Relaxed structures from a DFT study of Cl substituting for Si at the coincidence interface of B20 CoSi(001) with Ta-terminated WC-type TaN(0001)

They can include metastable forms and reference structures, such as a clean host or a free molecule. Learned potentials proposed many of the starting structures, and made any amorphous part.

A periodic cell (ClCo80N63Si79Ta84), relaxed in r2SCAN with the first 74 atoms held:
307
Lattice="8.7644 0 0 -4.3822 17.5288 0 -0.3116 -1.0505 22.454" pbc="T T T"
Co 3.882 3.992 0.503
Co -0.502 4.121 0.508
Co 3.947 8.681 0.545
Co -0.561 8.758 0.528
Si 7.466 1.862 0.631
Si 3.067 6.29 0.577
Si -1.336 6.476 0.585
Si 2.982 1.716 0.663
Si 3.086 10.933 0.671
Si -1.466 11.014 0.71
Co -0.606 13.179 0.732
Co -0.593 17.106 0.742
Co 4.016 17.264 0.721
Co 4.055 13.082 0.756
Si 3.081 15.164 0.82
Si 1.692 13.062 0.906
Si -1.637 15.138 0.925
Si 1.684 17.248 0.906
Si 1.688 8.6 0.998
Si 1.69 4.043 1.128
Si 6.053 4.155 1.085
Co 0.833 6.434 1.306
Co 5.19 6.435 1.349
Si 6.054 8.641 1.275
Co 0.816 10.894 1.315
Co 5.2 1.917 1.366
Co 0.803 1.946 1.489
Co 0.853 15.151 1.524
Si -2.711 17.23 1.525
Co 5.17 10.843 1.577
Si -2.705 12.961 1.594
Co -3.662 15.147 1.78
N -0.018 4.941 19.437
N -0.019 -0.039 19.543
N 2.909 -0.026 19.532
N 5.828 0.007 19.532
N 7.292 2.448 19.5
N 1.429 2.474 19.473
N 4.379 2.505 19.486
N 2.913 4.954 19.464
N 5.825 4.983 19.461
N -1.473 7.415 19.494
N 1.437 7.44 19.463
N 4.38 7.473 19.518
N 0.001 9.927 19.483
N 2.921 9.933 19.542
N -2.922 9.959 19.544
N -1.463 12.439 19.6
N 1.44 12.474 19.552
N 4.381 12.469 19.633
N -2.93 14.991 19.624
N 0.008 15.025 19.561
N 2.909 14.967 19.618
Ta -1.467 4.138 20.834
Ta 2.89 1.722 20.862
Ta 2.886 6.648 20.875
Ta -1.422 9.074 20.869
Ta 4.372 -0.806 21.004
Ta 7.263 -0.847 20.96
Ta 0.023 1.628 21.005
Ta 5.803 1.726 21.044
Ta 1.437 4.118 21.017
Ta 4.364 4.226 20.956
Ta 0.008 6.552 20.969
Ta 5.821 6.644 21.05
Ta 1.441 9.048 21.025
Ta 4.381 9.159 21.033
Ta 0.008 11.543 21.02
Ta 2.894 11.606 20.99
Ta -1.439 14.159 20.99
Ta 1.46 -0.855 21.132
Ta 1.414 14.095 21.057
Ta -2.907 11.592 21.153
Ta 4.412 14.145 21.185
Co -1.405 5.436 2.613
Co 2.985 5.398 2.641
Co 7.338 0.995 2.731
Si 3.879 3.238 2.728
Si -0.535 3.276 2.731
Si -0.496 7.73 2.705
Si 3.852 7.706 2.713
Co 2.944 9.842 2.701
Co -1.388 9.893 2.741
Co 3.019 1.011 2.818
Si -0.468 12.106 2.864
Si 3.824 12.083 2.908
Co 2.939 14.164 2.88
Si -0.483 16.393 2.942
Co -1.385 14.211 2.978
Si 3.797 16.441 2.966
Si 0.843 5.482 3.455
Si 5.234 5.481 3.468
Si 0.838 9.899 3.525
Si 0.828 1.081 3.637
Si 5.243 1.056 3.58
Co 1.732 3.219 3.598
Co 6.108 3.217 3.569
Co 1.717 7.648 3.572
Co 6.116 7.652 3.567
Si 5.228 9.881 3.621
Si 0.85 14.227 3.706
Co -2.651 12.01 3.78
Co 1.708 12.004 3.771
Si -3.554 14.234 3.818
Co -2.654 16.371 3.828
Co 1.715 16.354 3.806
Co -0.48 4.171 4.831
Co 3.917 4.164 4.826
Si -1.344 6.318 4.865
Si 3.028 6.31 4.851
Co -0.481 8.565 4.871
Co 3.903 8.551 4.877
Co 3.93 -0.219 5.035
Co 8.289 -0.216 5.042
Si 3.032 1.914 4.976
Si 7.41 1.923 4.965
Si -1.33 10.69 5.039
Si 3.028 10.676 5.027
Co -0.466 12.915 5.076
Co 3.898 12.903 5.072
Si 3.027 15.055 5.142
Si -1.338 15.065 5.155
Si 1.639 4.123 5.687
Si 6.051 4.121 5.684
Co 0.769 6.367 5.729
Co 5.176 6.385 5.71
Si 1.652 8.504 5.731
Co 0.778 1.974 5.834
Co 5.198 1.956 5.816
Si 6.062 8.506 5.758
Si 1.644 -0.268 5.906
Co 0.783 10.724 5.9
Co 5.169 10.733 5.908
Si -2.711 12.86 5.944
Si 1.668 12.853 5.928
Si 1.67 17.248 5.907
Co -3.601 15.109 6.011
Co 0.805 15.096 5.99
Si 3.858 3.301 7.026
Co -1.398 5.442 6.98
Co 2.956 5.45 6.961
Co 2.98 1.06 7.127
Co 7.387 1.072 7.124
Si 3.859 7.675 7.09
Co 2.955 9.788 7.132
Si -0.555 3.293 7.183
Si -0.547 7.652 7.163
Co -1.401 9.786 7.158
Si -0.519 12.022 7.321
Si 3.857 12.02 7.33
Co -1.402 14.18 7.279
Co 2.98 14.167 7.268
Si -0.498 16.444 7.271
Si 3.866 16.449 7.362
Si 5.247 5.524 7.801
Co 1.707 3.286 7.893
Co 6.076 3.318 7.917
Si 0.786 5.461 7.863
Co 1.662 7.607 7.928
Si 5.316 1.185 8.026
Co 6.119 7.591 8.018
Si 0.811 9.813 8.02
Si 5.25 9.846 8.012
Si 0.778 1.136 8.054
Si -3.556 14.242 8.141
Si 0.86 14.238 8.13
Co -2.653 16.411 8.134
Co 1.713 11.941 8.15
Co -2.647 11.967 8.187
Co 1.764 16.381 8.167
Co 3.933 4.241 9.044
Si 3 6.312 9.203
Co 3.91 8.543 9.224
Co 3.959 -0.126 9.306
Si 3.064 2.019 9.27
Co -0.565 4.32 9.316
Co -0.499 8.504 9.404
Co -0.469 12.944 9.481
Co 3.881 12.933 9.513
Co 8.334 -0.328 9.589
Si 3.028 10.614 9.628
Si -1.322 15.156 9.581
Si -1.344 10.693 9.738
Si 1.94 4.251 9.943
Si -1.393 6.379 9.858
Si 3.03 15.067 9.878
Si 5.936 4.364 9.979
Si 1.839 -0.018 10.145
Co 5.019 2.19 10.138
Co 0.917 6.255 10.087
Co 4.988 6.393 10.069
Si 1.793 8.352 10.073
Si 5.984 8.444 10.144
Si 6.033 -0.079 10.188
Co 1.062 2.174 10.159
Si 1.648 12.791 10.247
Si -2.705 12.962 10.247
Co 0.844 10.515 10.288
Co 5.203 10.657 10.288
Co -3.451 15.207 10.325
Co 0.771 15.2 10.305
Cl 7.696 2.404 10.441
Ta 4.351 4.155 12.106
Ta 2.895 6.632 12.136
Ta 2.894 1.593 12.17
Ta 4.327 9.142 12.231
Ta -1.448 9.242 12.228
Ta 5.814 1.569 12.323
Ta 1.414 4.147 12.328
Ta 7.303 4.128 12.258
Ta -0.048 6.659 12.282
Ta 5.862 6.666 12.29
Ta 2.93 11.634 12.256
Ta 0.003 11.749 12.309
Ta 4.362 14.075 12.329
Ta -1.455 14.165 12.251
Ta 2.919 16.571 12.287
Ta -0.028 16.674 12.268
Ta 0.025 1.513 12.361
Ta 1.456 9.225 12.392
Ta -2.94 11.658 12.446
Ta 1.485 14.173 12.415
Ta -2.977 16.594 12.425
N 1.457 2.427 13.728
N 4.359 2.453 13.68
N 7.301 2.452 13.741
N -0.036 4.995 13.748
N 2.909 4.975 13.671
N 5.827 4.957 13.678
N -1.476 7.518 13.74
N 1.443 7.477 13.722
N 4.373 7.477 13.709
N -0.013 -0.086 13.839
N 2.902 -0.055 13.769
N 5.823 -0.085 13.768
N -0.022 10.021 13.774
N 2.925 9.985 13.778
N 5.829 9.964 13.767
N -1.466 12.504 13.816
N 1.452 12.47 13.809
N -2.931 14.934 13.806
N -0.014 14.991 13.781
N 2.932 14.955 13.842
N 4.382 12.459 13.85
Ta 4.367 4.127 15.11
Ta 2.91 6.637 15.126
Ta -0.013 1.616 15.205
Ta 2.911 1.619 15.155
Ta 5.827 1.617 15.177
Ta 1.447 4.129 15.155
Ta 7.287 4.128 15.152
Ta -0.015 6.648 15.164
Ta 5.827 6.64 15.156
Ta -1.473 9.148 15.182
Ta 1.45 9.143 15.204
Ta 4.373 9.138 15.186
Ta 2.915 11.643 15.23
Ta -0.01 11.652 15.228
Ta -1.467 14.146 15.234
Ta -2.93 16.635 15.25
Ta -0.014 16.645 15.206
Ta 2.909 16.638 15.229
Ta -2.927 11.643 15.262
Ta 1.453 14.142 15.256
Ta 4.375 14.136 15.265
N 1.449 2.461 16.614
N 4.37 2.465 16.597
N 7.285 2.453 16.616
N -0.011 4.962 16.595
N 2.911 4.963 16.578
N 5.822 4.965 16.585
N -1.478 7.465 16.611
N 1.452 7.465 16.606
N 4.37 7.468 16.607
N -0.009 9.972 16.645
N -0.012 -0.055 16.675
N 2.91 -0.047 16.653
N 5.829 -0.045 16.654
N 2.918 9.971 16.655
N 5.829 9.969 16.66
N -1.47 12.479 16.696
N 1.455 12.474 16.687
N 4.374 12.475 16.711
N -2.931 14.971 16.709
N -0.011 14.981 16.685
N 2.917 14.973 16.704
Ta 2.909 1.631 18.049
Ta -1.48 4.128 18.025
Ta 1.448 4.131 18.048
Ta 4.369 4.138 18.033
Ta -0.013 6.624 18.047
Ta 2.912 6.628 18.032
Ta -0.016 1.622 18.082
Ta 5.827 1.633 18.08
Ta 5.826 6.633 18.062
Ta -1.473 9.126 18.066
Ta 1.456 9.129 18.086
Ta 4.376 9.134 18.099
Ta -0.007 11.635 18.119
Ta 2.917 11.635 18.13
Ta -1.467 14.145 18.148
Ta 1.452 14.146 18.145
Ta -2.933 16.65 18.147
Ta 2.909 16.65 18.119
Ta -0.011 16.662 18.11
Ta -2.929 11.639 18.163
Ta 4.375 14.142 18.187

A periodic cell (ClCo80N63Si79Ta84), relaxed in r2SCAN with the first 74 atoms held:
307
Lattice="8.7644 0 0 -4.3822 17.5288 0 -0.3116 -1.0505 22.454" pbc="T T T"
Co 3.882 3.992 0.503
Co -0.502 4.121 0.508
Co 3.947 8.681 0.545
Co -0.561 8.758 0.528
Si 7.466 1.862 0.631
Si 3.067 6.29 0.577
Si -1.336 6.476 0.585
Si 2.982 1.716 0.663
Si 3.086 10.933 0.671
Si -1.466 11.014 0.71
Co -0.606 13.179 0.732
Co -0.593 17.106 0.742
Co 4.016 17.264 0.721
Co 4.055 13.082 0.756
Si 3.081 15.164 0.82
Si 1.692 13.062 0.906
Si -1.637 15.138 0.925
Si 1.684 17.248 0.906
Si 1.688 8.6 0.998
Si 1.69 4.043 1.128
Si 6.053 4.155 1.085
Co 0.833 6.434 1.306
Co 5.19 6.435 1.349
Si 6.054 8.641 1.275
Co 0.816 10.894 1.315
Co 5.2 1.917 1.366
Co 0.803 1.946 1.489
Co 0.853 15.151 1.524
Si -2.711 17.23 1.525
Co 5.17 10.843 1.577
Si -2.705 12.961 1.594
Co -3.662 15.147 1.78
N -0.018 4.941 19.437
N -0.019 -0.039 19.543
N 2.909 -0.026 19.532
N 5.828 0.007 19.532
N 7.292 2.448 19.5
N 1.429 2.474 19.473
N 4.379 2.505 19.486
N 2.913 4.954 19.464
N 5.825 4.983 19.461
N -1.473 7.415 19.494
N 1.437 7.44 19.463
N 4.38 7.473 19.518
N 0.001 9.927 19.483
N 2.921 9.933 19.542
N -2.922 9.959 19.544
N -1.463 12.439 19.6
N 1.44 12.474 19.552
N 4.381 12.469 19.633
N -2.93 14.991 19.624
N 0.008 15.025 19.561
N 2.909 14.967 19.618
Ta -1.467 4.138 20.834
Ta 2.89 1.722 20.862
Ta 2.886 6.648 20.875
Ta -1.422 9.074 20.869
Ta 4.372 -0.806 21.004
Ta 7.263 -0.847 20.96
Ta 0.023 1.628 21.005
Ta 5.803 1.726 21.044
Ta 1.437 4.118 21.017
Ta 4.364 4.226 20.956
Ta 0.008 6.552 20.969
Ta 5.821 6.644 21.05
Ta 1.441 9.048 21.025
Ta 4.381 9.159 21.033
Ta 0.008 11.543 21.02
Ta 2.894 11.606 20.99
Ta -1.439 14.159 20.99
Ta 1.46 -0.855 21.132
Ta 1.414 14.095 21.057
Ta -2.907 11.592 21.153
Ta 4.412 14.145 21.185
Co -1.423 5.434 2.616
Co 2.972 5.398 2.645
Co 7.321 0.988 2.728
Si 3.864 3.235 2.727
Si -0.554 3.271 2.729
Si -0.512 7.726 2.709
Si 3.839 7.703 2.718
Co 2.932 9.839 2.705
Co -1.404 9.89 2.748
Co 3.005 1.008 2.82
Si -0.483 12.097 2.87
Si 3.809 12.075 2.913
Co 2.925 14.157 2.881
Si -0.501 16.384 2.941
Co -1.401 14.205 2.982
Si 3.78 16.431 2.961
Si 0.823 5.479 3.452
Si 5.211 5.477 3.475
Si 0.821 9.892 3.533
Si 5.222 1.045 3.578
Si 0.807 1.07 3.631
Co 1.712 3.216 3.593
Co 6.085 3.21 3.57
Co 1.703 7.647 3.575
Co 6.091 7.648 3.573
Si 5.206 9.874 3.628
Si 0.832 14.213 3.709
Co -2.672 12.001 3.788
Co 1.69 11.993 3.782
Si -3.576 14.224 3.821
Co 1.694 16.342 3.799
Co -2.674 16.36 3.823
Co -0.514 4.163 4.83
Co 3.884 4.157 4.835
Si -1.383 6.313 4.864
Si 3.002 6.304 4.868
Co 3.875 8.543 4.893
Co -0.513 8.56 4.88
Co 3.898 -0.232 5.034
Co 8.252 -0.231 5.033
Si 3.004 1.907 4.968
Si 7.371 1.904 4.957
Si 3 10.665 5.047
Si -1.361 10.68 5.056
Co -0.494 12.904 5.085
Co 3.869 12.894 5.083
Si 2.996 15.041 5.146
Si -1.37 15.051 5.159
Si 1.615 4.121 5.675
Si 6.008 4.096 5.688
Co 0.737 6.368 5.705
Co 5.139 6.366 5.746
Si 1.622 8.497 5.744
Co 5.155 1.949 5.826
Co 0.74 1.964 5.819
Si 6.027 8.489 5.774
Co 0.752 10.71 5.922
Co 5.136 10.72 5.929
Si 1.638 12.839 5.944
Si -2.775 17.248 5.891
Si 1.635 17.226 5.892
Si -2.744 12.849 5.954
Co -3.633 15.104 6.02
Co 0.771 15.083 5.999
Co -1.482 5.423 6.973
Co 2.922 5.428 6.997
Co 2.942 1.041 7.111
Co 7.325 1.048 7.123
Si -0.613 3.284 7.119
Si 3.817 3.289 7.051
Si 3.823 7.666 7.119
Si -0.598 7.639 7.163
Co -1.447 9.773 7.177
Co 2.923 9.771 7.161
Si -0.56 12.008 7.333
Co -1.451 14.173 7.294
Co 2.94 14.168 7.285
Si -0.555 16.415 7.276
Si 3.817 12.009 7.351
Si 3.819 16.446 7.363
Si 0.69 5.466 7.777
Co 1.648 3.271 7.877
Si 5.197 5.479 7.859
Co 1.61 7.576 7.942
Si 0.742 1.142 7.997
Si 5.217 1.11 7.989
Co 6.054 3.223 7.966
Co 6.075 7.557 8.04
Si 0.775 9.78 8.041
Si 5.201 9.825 8.041
Si 0.815 14.226 8.139
Co -2.715 16.442 8.144
Co 1.672 11.919 8.172
Co -2.691 11.961 8.198
Si -3.602 14.255 8.155
Co 1.717 16.384 8.179
Co 3.863 4.19 9.12
Si 3.013 1.9 9.248
Co -0.701 4.221 9.241
Si 3.013 6.365 9.217
Co 3.878 -0.166 9.332
Co 3.86 8.518 9.292
Co -0.554 8.458 9.414
Co 8.224 -0.053 9.541
Co -0.524 12.944 9.486
Co 3.834 12.941 9.523
Si -1.393 15.161 9.6
Si 2.971 10.577 9.683
Si -1.389 10.682 9.738
Si 2.976 15.107 9.848
Si 7.334 2.115 9.95
Si -1.42 6.292 9.935
Cl 1.849 4.153 9.957
Si 5.923 4.235 10.035
Co 0.884 6.032 10.047
Co 4.991 2.119 10.132
Co 0.884 2.255 10.093
Co 4.994 6.323 10.1
Si 1.651 8.223 10.138
Si 5.968 -0.071 10.204
Si 1.7 0.029 10.174
Si 5.958 8.409 10.161
Co 0.781 10.49 10.306
Co 5.168 10.649 10.299
Si 1.601 12.79 10.254
Si -2.764 12.979 10.251
Co 0.723 15.182 10.313
Co -3.55 15.274 10.328
Ta 2.925 6.68 12.136
Ta 2.921 1.583 12.155
Ta 7.369 4.073 12.204
Ta 4.399 4.153 12.156
Ta -1.425 9.26 12.217
Ta -1.451 14.175 12.246
Ta 0.001 1.526 12.267
Ta 5.871 1.596 12.328
Ta 1.483 4.161 12.259
Ta 0.017 6.736 12.253
Ta 5.9 6.673 12.307
Ta 4.358 9.163 12.262
Ta 2.937 11.652 12.259
Ta 0.006 11.761 12.319
Ta 4.362 14.085 12.336
Ta 2.941 16.576 12.276
Ta 0.001 16.678 12.286
Ta 1.488 9.254 12.402
Ta -2.926 11.671 12.448
Ta 1.489 14.178 12.42
Ta -2.955 16.595 12.447
N 1.466 2.441 13.69
N 4.386 2.454 13.678
N 7.333 2.458 13.736
N 0.018 5.002 13.697
N 2.931 4.986 13.67
N 5.861 4.956 13.671
N -1.442 7.525 13.73
N 1.471 7.502 13.733
N 4.401 7.483 13.723
N -0.003 -0.081 13.822
N 5.842 -0.074 13.771
N 2.917 -0.049 13.771
N -0.005 10.032 13.777
N 2.952 10.002 13.794
N 5.848 9.974 13.771
N -1.456 12.512 13.823
N 1.46 12.481 13.816
N -2.923 14.937 13.819
N -0.006 14.997 13.784
N 2.941 14.965 13.84
N 4.392 12.468 13.854
Ta 2.924 1.631 15.143
Ta 1.466 4.136 15.136
Ta 4.387 4.133 15.112
Ta 7.312 4.135 15.131
Ta 2.931 6.644 15.129
Ta 0.003 1.624 15.178
Ta 5.845 1.624 15.177
Ta 5.851 6.642 15.156
Ta 0.008 6.651 15.151
Ta 4.391 9.143 15.194
Ta -1.455 9.152 15.182
Ta 1.467 9.152 15.21
Ta 0.001 11.66 15.233
Ta 2.926 11.652 15.235
Ta -1.458 14.153 15.238
Ta 2.921 16.647 15.225
Ta -0.002 16.655 15.209
Ta -2.916 11.649 15.265
Ta 1.461 14.15 15.259
Ta 4.384 14.142 15.268
Ta -2.92 16.643 15.251
N 1.459 2.465 16.599
N 4.38 2.469 16.594
N 7.303 2.459 16.607
N 0.004 4.965 16.582
N 2.923 4.967 16.575
N 5.839 4.967 16.581
N -1.462 7.467 16.608
N 1.463 7.467 16.606
N 4.384 7.47 16.61
N 0.001 9.976 16.648
N -0.004 -0.047 16.668
N 2.919 -0.04 16.651
N 5.839 -0.039 16.654
N 2.928 9.976 16.66
N 5.841 9.973 16.662
N -1.463 12.484 16.699
N 1.462 12.479 16.69
N 4.382 12.479 16.714
N -2.924 14.977 16.711
N -0.005 14.987 16.687
N 2.924 14.979 16.705
Ta 2.914 1.635 18.045
Ta -1.471 4.13 18.018
Ta 1.454 4.133 18.04
Ta 4.376 4.139 18.032
Ta -0.006 6.624 18.042
Ta 2.918 6.63 18.032
Ta -0.01 1.626 18.074
Ta 5.833 1.636 18.078
Ta 5.834 6.633 18.061
Ta -1.466 9.127 18.066
Ta 1.461 9.131 18.087
Ta 4.382 9.136 18.101
Ta -0.002 11.637 18.12
Ta 2.921 11.638 18.132
Ta -1.463 14.148 18.149
Ta 1.456 14.15 18.147
Ta -2.93 16.654 18.146
Ta -0.006 16.666 18.11
Ta 2.913 16.654 18.118
Ta -2.925 11.641 18.165
Ta 4.379 14.145 18.188

A periodic cell (ClCo80N63Si79Ta84), relaxed in r2SCAN with the first 74 atoms held:
307
Lattice="8.7644 0 0 -4.3822 17.5288 0 -0.3116 -1.0505 22.454" pbc="T T T"
Co 3.882 3.992 0.503
Co -0.502 4.121 0.508
Co 3.947 8.681 0.545
Co -0.561 8.758 0.528
Si 7.466 1.862 0.631
Si 3.067 6.29 0.577
Si -1.336 6.476 0.585
Si 2.982 1.716 0.663
Si 3.086 10.933 0.671
Si -1.466 11.014 0.71
Co -0.606 13.179 0.732
Co -0.593 17.106 0.742
Co 4.016 17.264 0.721
Co 4.055 13.082 0.756
Si 3.081 15.164 0.82
Si 1.692 13.062 0.906
Si -1.637 15.138 0.925
Si 1.684 17.248 0.906
Si 1.688 8.6 0.998
Si 1.69 4.043 1.128
Si 6.053 4.155 1.085
Co 0.833 6.434 1.306
Co 5.19 6.435 1.349
Si 6.054 8.641 1.275
Co 0.816 10.894 1.315
Co 5.2 1.917 1.366
Co 0.803 1.946 1.489
Co 0.853 15.151 1.524
Si -2.711 17.23 1.525
Co 5.17 10.843 1.577
Si -2.705 12.961 1.594
Co -3.662 15.147 1.78
N -0.018 4.941 19.437
N -0.019 -0.039 19.543
N 2.909 -0.026 19.532
N 5.828 0.007 19.532
N 7.292 2.448 19.5
N 1.429 2.474 19.473
N 4.379 2.505 19.486
N 2.913 4.954 19.464
N 5.825 4.983 19.461
N -1.473 7.415 19.494
N 1.437 7.44 19.463
N 4.38 7.473 19.518
N 0.001 9.927 19.483
N 2.921 9.933 19.542
N -2.922 9.959 19.544
N -1.463 12.439 19.6
N 1.44 12.474 19.552
N 4.381 12.469 19.633
N -2.93 14.991 19.624
N 0.008 15.025 19.561
N 2.909 14.967 19.618
Ta -1.467 4.138 20.834
Ta 2.89 1.722 20.862
Ta 2.886 6.648 20.875
Ta -1.422 9.074 20.869
Ta 4.372 -0.806 21.004
Ta 7.263 -0.847 20.96
Ta 0.023 1.628 21.005
Ta 5.803 1.726 21.044
Ta 1.437 4.118 21.017
Ta 4.364 4.226 20.956
Ta 0.008 6.552 20.969
Ta 5.821 6.644 21.05
Ta 1.441 9.048 21.025
Ta 4.381 9.159 21.033
Ta 0.008 11.543 21.02
Ta 2.894 11.606 20.99
Ta -1.439 14.159 20.99
Ta 1.46 -0.855 21.132
Ta 1.414 14.095 21.057
Ta -2.907 11.592 21.153
Ta 4.412 14.145 21.185
Co -1.411 5.434 2.615
Co 2.981 5.396 2.644
Co 7.328 0.987 2.723
Si 3.875 3.235 2.724
Si -0.543 3.272 2.725
Si -0.504 7.723 2.711
Si 3.845 7.699 2.719
Co 2.936 9.834 2.705
Co -1.398 9.885 2.748
Co 3.013 1.006 2.814
Si -0.48 12.093 2.87
Si 3.814 12.072 2.913
Co 2.928 14.152 2.877
Si -0.497 16.381 2.938
Co -1.397 14.201 2.978
Si 3.785 16.43 2.957
Si 0.836 5.477 3.456
Si 5.227 5.475 3.473
Si 0.828 9.885 3.535
Si 5.231 1.042 3.571
Si 0.817 1.067 3.624
Co 1.727 3.212 3.589
Co 6.1 3.207 3.565
Co 1.71 7.636 3.581
Co 6.106 7.64 3.579
Si 5.215 9.868 3.626
Si 0.835 14.209 3.705
Co -2.664 11.996 3.785
Co 1.695 11.989 3.778
Si -3.571 14.217 3.818
Co 1.701 16.338 3.789
Co -2.668 16.357 3.816
Co -0.49 4.159 4.823
Co 3.913 4.151 4.827
Si 7.391 1.9 4.947
Si -1.355 6.305 4.877
Si 3.022 6.296 4.868
Co 3.896 8.529 4.889
Co -0.499 8.551 4.887
Co 3.909 -0.237 5.025
Co 8.265 -0.237 5.026
Si 3.019 1.9 4.962
Si 3.014 10.661 5.035
Si -1.354 10.672 5.061
Co -0.49 12.899 5.079
Co 3.88 12.885 5.082
Si 3.005 15.036 5.131
Si -1.363 15.047 5.151
Si 1.637 4.106 5.674
Si 6.043 4.09 5.685
Co 0.762 6.348 5.745
Co 5.168 6.354 5.742
Si 1.634 8.478 5.745
Co 0.76 1.95 5.802
Co 5.183 1.937 5.807
Si 6.043 8.483 5.782
Co 0.76 10.703 5.922
Co 5.148 10.714 5.92
Si 1.643 12.835 5.935
Si -2.762 17.245 5.885
Si 1.648 17.22 5.882
Si -2.748 12.841 5.958
Co -3.626 15.104 6.006
Co 0.776 15.087 5.987
Si 3.849 3.267 7.02
Co -1.419 5.394 6.987
Co 2.954 5.408 6.977
Co 2.953 1.035 7.107
Co 7.344 1.038 7.109
Si -0.563 3.262 7.119
Si 3.832 7.631 7.13
Co 2.945 9.741 7.108
Si -0.563 7.623 7.166
Co -1.428 9.764 7.194
Si -0.555 12.011 7.324
Co -1.448 14.173 7.279
Co 2.943 14.169 7.253
Si -0.545 16.42 7.271
Si 3.803 11.973 7.41
Si 3.825 16.44 7.351
Si 5.252 5.458 7.831
Co 1.688 3.226 7.858
Si 0.774 5.398 7.851
Si 0.758 1.133 8.005
Si 5.226 1.103 7.972
Co 6.113 3.188 7.95
Co 6.099 7.529 8.026
Co 1.653 7.552 7.976
Si 5.184 9.796 8.015
Si 0.847 9.792 8.052
Co 1.649 11.975 8.142
Si 0.818 14.232 8.12
Si -3.585 14.271 8.134
Co -2.701 16.439 8.131
Co -2.698 11.949 8.204
Co 1.72 16.381 8.169
Co 3.951 4.166 9.048
Co 3.88 -0.147 9.322
Si 2.997 1.973 9.273
Co -0.595 4.137 9.267
Si 2.974 6.228 9.271
Co 3.874 8.439 9.295
Co -0.545 8.431 9.376
Co 8.226 -0.085 9.528
Co -0.519 12.957 9.476
Co 3.869 13.091 9.509
Si -1.342 10.642 9.627
Si -1.383 15.166 9.586
Si 7.357 2.07 9.932
Si 1.952 4.121 9.921
Si -1.419 6.236 9.872
Si 2.987 15.156 9.861
Si 5.97 4.192 10.007
Co 5.007 2.109 10.109
Co 0.889 2.197 10.13
Co 0.822 5.989 10.088
Co 5.016 6.275 10.089
Si 5.968 -0.069 10.199
Si 1.724 0.025 10.164
Si 1.521 8.032 10.183
Si 5.998 8.356 10.155
Si 1.626 12.853 10.219
Si -2.747 12.988 10.247
Co 0.752 10.539 10.283
Co 5.31 10.598 10.306
Co 0.725 15.191 10.313
Co -3.522 15.309 10.332
Cl 3.084 10.221 10.428
Ta 2.9 1.595 12.149
Ta 4.349 4.149 12.111
Ta 2.902 6.642 12.124
Ta 7.338 4.077 12.22
Ta -1.432 9.257 12.221
Ta -1.448 14.183 12.245
Ta -0.019 1.531 12.278
Ta 5.855 1.605 12.321
Ta 1.425 4.149 12.309
Ta -0.017 6.71 12.273
Ta 5.874 6.668 12.304
Ta 4.389 9.137 12.303
Ta 2.929 11.747 12.327
Ta 0.002 11.769 12.306
Ta 4.364 14.117 12.338
Ta 2.937 16.592 12.282
Ta -0.011 16.695 12.284
Ta 1.483 9.237 12.377
Ta 1.483 14.212 12.427
Ta -2.96 16.604 12.45
Ta -2.912 11.68 12.454
N 1.448 2.432 13.7
N 4.369 2.465 13.669
N 7.314 2.464 13.745
N -0.025 5.016 13.718
N 2.916 4.984 13.661
N 5.841 4.959 13.666
N -1.463 7.531 13.738
N 1.461 7.501 13.723
N 4.398 7.484 13.729
N -0.009 -0.078 13.831
N 5.832 -0.066 13.771
N 2.911 -0.041 13.771
N -0.003 10.03 13.765
N 2.949 10.005 13.79
N 5.847 9.982 13.778
N -1.455 12.519 13.823
N 1.463 12.495 13.816
N -2.921 14.947 13.82
N -0.013 15.006 13.79
N 2.937 14.98 13.848
N 4.388 12.486 13.855
Ta 2.914 1.634 15.143
Ta 1.451 4.137 15.139
Ta 4.374 4.137 15.105
Ta 7.296 4.137 15.138
Ta 2.92 6.645 15.128
Ta -0.008 1.627 15.185
Ta 5.833 1.63 15.176
Ta 5.84 6.643 15.159
Ta -0.006 6.655 15.157
Ta 4.386 9.147 15.203
Ta -1.458 9.156 15.183
Ta 1.465 9.155 15.203
Ta 0.001 11.662 15.231
Ta 2.924 11.655 15.244
Ta -1.46 14.158 15.24
Ta -0.008 16.661 15.21
Ta 2.914 16.654 15.23
Ta -2.919 11.655 15.269
Ta 4.382 14.15 15.272
Ta 1.458 14.157 15.264
Ta -2.924 16.648 15.254
N 1.452 2.467 16.603
N 4.372 2.473 16.593
N 7.293 2.461 16.611
N -0.006 4.968 16.587
N 2.915 4.969 16.573
N 5.829 4.969 16.582
N -1.468 7.47 16.61
N 1.458 7.471 16.604
N 4.377 7.472 16.613
N 0 9.979 16.645
N -0.009 -0.044 16.672
N 2.914 -0.037 16.652
N 5.833 -0.035 16.655
N 2.924 9.977 16.659
N 5.839 9.977 16.664
N -1.463 12.485 16.698
N 1.46 12.482 16.692
N 4.382 12.483 16.717
N -2.926 14.98 16.713
N -0.008 14.991 16.688
N 2.921 14.982 16.707
Ta 2.911 1.637 18.046
Ta -1.476 4.131 18.021
Ta 1.45 4.134 18.042
Ta 4.371 4.141 18.031
Ta -0.009 6.626 18.044
Ta 2.914 6.631 18.032
Ta -0.014 1.627 18.077
Ta 5.83 1.638 18.078
Ta 5.83 6.634 18.063
Ta -1.468 9.128 18.066
Ta 1.459 9.132 18.087
Ta 4.38 9.137 18.104
Ta -0.003 11.639 18.12
Ta 2.92 11.639 18.134
Ta -1.464 14.149 18.15
Ta 1.455 14.151 18.148
Ta -2.932 16.656 18.147
Ta -0.009 16.668 18.111
Ta 2.911 16.656 18.12
Ta -2.926 11.642 18.166
Ta 4.378 14.147 18.19
